Relaxed crystal structures

Ba5NiO2 (I4/mmm), relaxed in r2SCAN:
{"group": "I4/mmm", "cell": {"a": 4.95, "c": 25.829}, "sites": [["Ba", "2a", 0, 0, 0], ["Ba", "4d", 0, 0.5, 0.25], ["Ba", "4e", 0, 0, 0.3834], ["Ni", "2b", 0, 0, 0.5], ["O", "4e", 0, 0, 0.285]]}

Ba5NiO2 (P-3m1), relaxed in r2SCAN:
{"group": "P-3m1", "cell": {"a": 4.107, "c": 56.09}, "sites": [["Ni", "1a", 0, 0, 0], ["Ni", "2d", "1/3", "2/3", 0.9947], ["Ba", "2d", "1/3", "2/3", 0.0444], ["Ba", "2d", "2/3", "1/3", 0.1226], ["O", "2c", 0, 0, 0.143], ["Ba", "2d", "1/3", "2/3", 0.1761], ["Ba", "2d", "2/3", "1/3", 0.2496], ["O", "2c", 0, 0, 0.2706], ["Ba", "2d", "1/3", "2/3", 0.3029], ["Ba", "2d", "2/3", "1/3", 0.3767], ["O", "2c", 0, 0, 0.3977], ["Ba", "2d", "1/3", "2/3", 0.4299], ["Ba", "1b", 0, 0, 0.5]]}

Ba2O (P3m1), relaxed in r2SCAN:
{"group": "P3m1", "cell": {"a": 4.066, "c": 7.15}, "sites": [["Ba", "1c", "2/3", "1/3", 0.835], ["O", "1a", 0, 0, 0.0032], ["Ba", "1b", "1/3", "2/3", 0.2556]]}

Ba5NiO2 (P-1), relaxed in r2SCAN:
{"group": "P-1", "cell": {"a": 6.415, "b": 6.487, "c": 34.985, "alpha": 87.28, "beta": 92.68, "gamma": 91.23}, "sites": [["Ni", "2i", 0.1269, 0.1231, 0.0077], ["Ni", "2i", 0.6269, 0.623, 0.0075], ["Ba", "2i", 0.6368, 0.1105, 0.0491], ["Ba", "2i", 0.1377, 0.6149, 0.049], ["Ba", "2i", 0.1616, 0.1368, 0.161], ["Ba", "2i", 0.6691, 0.5329, 0.161], ["O", "2i", 0.4255, 0.3247, 0.2016], ["O", "2i", 0.9255, 0.3246, 0.2018], ["Ba", "2i", 0.189, 0.5162, 0.2407], ["Ba", "2i", 0.6815, 0.1137, 0.2407], ["Ba", "2i", 0.7119, 0.5857, 0.3606], ["Ba", "2i", 0.2185, 0.9841, 0.3606], ["O", "2i", 0.4751, 0.7749, 0.4004], ["O", "2i", 0.9752, 0.7749, 0.4006], ["Ba", "2i", 0.7385, 0.964, 0.4405], ["Ba", "2i", 0.2318, 0.5658, 0.4405]]}

Ba5NiO2 (I4/mmm), relaxed in r2SCAN:
{"group": "I4/mmm", "cell": {"a": 10.26, "c": 6.537}, "sites": [["Ni", "2a", 0, 0, 0], ["Ba", "2b", 0, 0, 0.5], ["Ba", "8i", 0.3156, 0, 0], ["O", "4d", 0, 0.5, 0.25]]}

Ba5NiO2 (P-1), relaxed in r2SCAN:
{"group": "P-1", "cell": {"a": 6.452, "b": 6.647, "c": 33.936, "alpha": 88.21, "beta": 93.73, "gamma": 94.18}, "sites": [["Ni", "2i", 0.1152, 0.1351, -0.0072], ["Ni", "2i", 0.6207, 0.6185, 0.0138], ["Ba", "2i", 0.6023, 0.1353, 0.052], ["Ba", "2i", 0.1325, 0.5093, 0.0552], ["O", "2i", 0.3816, 0.3053, 0.1021], ["O", "2i", 0.8804, 0.306, 0.1003], ["Ba", "2i", 0.6571, 0.5223, 0.1309], ["Ba", "2i", 0.1274, 0.102, 0.1356], ["Ba", "2i", 0.1576, 0.5867, 0.2585], ["Ba", "2i", 0.6831, -0.0196, 0.2589], ["O", "2i", 0.4333, 0.7773, 0.2982], ["O", "2i", 0.9332, 0.7772, 0.2987], ["Ba", "2i", 0.21, 0.97, 0.3399], ["Ba", "2i", 0.684, 0.5731, 0.3398], ["Ba", "2i", 0.7342, 0.0088, 0.4511], ["Ba", "2i", 0.2335, 0.5046, 0.4512]]}

BaNi (Cmcm), relaxed in r2SCAN:
{"group": "Cmcm", "cell": {"a": 4.356, "b": 14.411, "c": 4.27}, "sites": [["Ba", "4c", 0, 0.1214, 0.25], ["Ni", "4c", 0, 0.4745, 0.25]]}

Ba5NiO2 (C2/m), relaxed in r2SCAN:
{"group": "C2/m", "cell": {"a": 13.846, "b": 6.73, "c": 46.348, "beta": 86.05}, "sites": [["Ni", "4g", 0, 0.3284, 0], ["Ni", "8j", 0.3337, 0.3288, 0], ["Ba", "4i", -0.01, 0, 0.0439], ["Ba", "4i", 0.3203, 0, 0.0451], ["Ba", "4i", 0.6595, 0, 0.0424], ["Ba", "4i", 0.0762, 0, 0.1782], ["Ba", "4i", 0.8328, 0, 0.1487], ["Ba", "4i", 0.4084, 0, 0.2041], ["Ba", "4i", 0.5032, 0, 0.1276], ["O", "8j", 0.952, 0.249, 0.165], ["Ba", "4i", 0.2946, 0, 0.3104], ["Ba", "4i", 0.0442, 0, 0.2868], ["Ba", "4i", 0.634, 0, 0.3381], ["Ba", "4i", 0.7045, 0, 0.2588], ["O", "8j", 0.1695, 0.2508, 0.2985], ["Ba", "4i", 0.5147, 0, 0.4452], ["Ba", "4i", 0.2653, 0, 0.4205], ["Ba", "4i", 0.853, 0, 0.4723], ["Ba", "4i", 0.9271, 0, 0.3934], ["O", "8j", 0.3899, 0.2502, 0.4328]]}

BaNi (P63/mmc), relaxed in r2SCAN:
{"group": "P6_3/mmc", "cell": {"a": 4.215, "c": 17.072}, "sites": [["Ni", "2b", 0, 0, 0.25], ["Ni", "2d", "1/3", "2/3", 0.75], ["Ba", "4f", "1/3", "2/3", 0.1292]]}

Ba5NiO2 (P21/m), relaxed in r2SCAN:
{"group": "P2_1/m", "cell": {"a": 7.308, "b": 4.356, "c": 43.153, "beta": 92.82}, "sites": [["Ba", "2e", 0.0751, 0.25, 0.2316], ["Ba", "2e", 0.2207, 0.25, 0.3362], ["Ba", "2e", 0.2638, 0.25, 0.5262], ["Ba", "2e", 0.3079, 0.25, 0.7229], ["Ba", "2e", 0.2525, 0.25, 0.8214], ["Ba", "2e", 0.7364, 0.25, 0.9546], ["Ba", "2e", 0.7625, 0.25, 0.048], ["Ba", "2e", 0.7689, 0.25, 0.3911], ["Ba", "2e", 0.8145, 0.25, 0.5819], ["Ba", "2e", 1.1656, 0.25, 0.139], ["Ni", "2e", 0.0829, 0.25, -0.0001], ["Ni", "2e", 0.4159, 0.25, -0.0001], ["O", "2e", 0.1129, 0.25, 0.387], ["O", "2e", 0.1583, 0.25, 0.5776], ["O", "2e", 0.1197, 0.25, 0.7662], ["O", "2e", 0.9389, 0.25, 0.176]]}
